Relaxed surfaces of Ti3Ni4P4 (Pm)

Miller indices refer to the conventional cell with roughly a = 6.0 Å, b = 3.6 Å, c = 6.8 Å, beta = 90.0°. A slab's termination, or an adsorbate's site, needn't be the most stable one. Unless it was free, the lattice is the bulk crystal's, which may come from another functional.

A (100) slab with C added as an adsorbate (CNi16P16Ti12), relaxed in r2SCAN with the first 22 atoms held:
45
Lattice="-7.0834 0 0 -3.5417 -6.7852 0 0 0 25.6686" pbc="T T F"
Ni -5.313 -1.756 6.35
Ni -1.771 -1.756 6.35
P -7.083 -3.047 6.66
P -3.542 -3.047 6.66
P -8.854 -6.361 6.796
P -5.313 -6.361 6.796
Ni -7.083 -5.181 7.402
Ni -3.542 -5.181 7.402
Ti -7.083 -0.945 8.025
Ti -3.542 -0.945 8.025
Ti -8.854 -3.441 8.377
Ti -5.313 -3.441 8.377
Ni -8.854 -5.979 9.075
Ni -5.313 -5.979 9.075
P -7.083 -4.745 9.751
P -3.542 -4.745 9.751
P -5.313 -1.346 9.827
P -1.771 -1.346 9.827
Ni -7.083 -2.619 10.397
Ni -3.542 -2.619 10.397
Ti -7.083 -6.754 11.08
Ti -3.542 -6.754 11.08
Ni -5.312 -1.827 12.088
Ni -1.771 -1.822 12.095
P -7.08 -3.104 12.604
P -3.544 -3.104 12.605
P -8.854 -6.397 12.796
P -5.312 -6.41 12.796
Ni -7.081 -5.201 13.44
Ni -3.543 -5.201 13.44
Ti -7.045 -1.012 14.059
Ti -3.579 -1.012 14.059
Ti -8.853 -3.484 14.33
Ti -5.313 -3.445 14.369
Ni -8.854 -6.011 15.101
Ni -5.312 -6.004 15.06
P -7.086 -4.781 15.767
P -3.539 -4.781 15.768
P -1.77 -1.444 15.776
P -5.312 -1.363 16.007
Ni -7.066 -2.654 16.158
Ni -3.559 -2.654 16.155
Ti -3.416 -0.099 16.962
Ti -0.125 -0.098 16.962
C -1.77 -0.953 17.604

A (100) slab with C added as an adsorbate (CNi16P16Ti12), relaxed in r2SCAN with the first 22 atoms held:
45
Lattice="-7.0834 0 0 -3.5417 -6.7852 0 0 0 25.6686" pbc="T T F"
Ni -5.313 -1.756 6.35
Ni -1.771 -1.756 6.35
P -7.083 -3.047 6.66
P -3.542 -3.047 6.66
P -8.854 -6.361 6.796
P -5.313 -6.361 6.796
Ni -7.083 -5.181 7.402
Ni -3.542 -5.181 7.402
Ti -7.083 -0.945 8.025
Ti -3.542 -0.945 8.025
Ti -8.854 -3.441 8.377
Ti -5.313 -3.441 8.377
Ni -8.854 -5.979 9.075
Ni -5.313 -5.979 9.075
P -7.083 -4.745 9.751
P -3.542 -4.745 9.751
P -5.313 -1.346 9.827
P -1.771 -1.346 9.827
Ni -7.083 -2.619 10.397
Ni -3.542 -2.619 10.397
Ti -7.083 -6.754 11.08
Ti -3.542 -6.754 11.08
Ni -5.313 -1.829 12.122
Ni -1.771 -1.832 12.102
P -7.084 -3.107 12.616
P -3.541 -3.107 12.616
P -8.854 -6.393 12.799
P -5.313 -6.412 12.781
Ni -7.078 -5.204 13.44
Ni -3.547 -5.204 13.44
Ti -7.059 -0.998 14.036
Ti -3.566 -0.998 14.036
Ti -8.854 -3.511 14.363
Ti -5.313 -3.471 14.39
Ni -5.313 -6.023 15.045
Ni -8.854 -6.028 15.108
P -7.081 -4.776 15.786
P -3.544 -4.776 15.786
P -1.771 -1.443 15.764
P -5.313 -1.329 16.011
Ni -7.071 -2.609 16.133
Ni -3.555 -2.609 16.133
Ti -3.253 -0.01 17.139
Ti -0.289 -0.01 17.139
C -5.313 -6.587 18.231

A (100) slab with CO added as an adsorbate (CNi16OP16Ti12), relaxed in r2SCAN with the first 22 atoms held:
46
Lattice="-7.0834 0 0 -3.5417 -6.7852 0 0 0 25.6686" pbc="T T F"
Ni -5.313 -1.756 6.35
Ni -1.771 -1.756 6.35
P -7.083 -3.047 6.66
P -3.542 -3.047 6.66
P -8.854 -6.361 6.796
P -5.313 -6.361 6.796
Ni -7.083 -5.181 7.402
Ni -3.542 -5.181 7.402
Ti -7.083 -0.945 8.025
Ti -3.542 -0.945 8.025
Ti -8.854 -3.441 8.377
Ti -5.313 -3.441 8.377
Ni -8.854 -5.979 9.075
Ni -5.313 -5.979 9.075
P -7.083 -4.745 9.751
P -3.542 -4.745 9.751
P -5.313 -1.346 9.827
P -1.771 -1.346 9.827
Ni -7.083 -2.619 10.397
Ni -3.542 -2.619 10.397
Ti -7.083 -6.754 11.08
Ti -3.542 -6.754 11.08
Ni -5.311 -1.833 12.114
Ni -1.771 -1.832 12.098
P -7.086 -3.111 12.61
P -3.538 -3.113 12.61
P -8.856 -6.4 12.804
P -5.313 -6.413 12.784
Ni -7.085 -5.203 13.442
Ni -3.543 -5.204 13.449
Ti -7.064 -1.008 14.04
Ti -3.56 -1.004 14.036
Ti -8.856 -3.49 14.358
Ti -5.314 -3.448 14.375
Ni -5.312 -6.015 15.039
Ni -8.847 -6.025 15.131
P -7.079 -4.782 15.767
P -3.543 -4.769 15.774
P -1.774 -1.455 15.805
Ni -7.061 -2.625 16.142
Ni -3.573 -2.614 16.139
P -5.314 -1.314 16.051
Ti -0.235 -0.006 17.042
Ti -3.308 -0.022 17.073
C -5.197 -6.632 18.39
O -6.296 -6.566 18.975
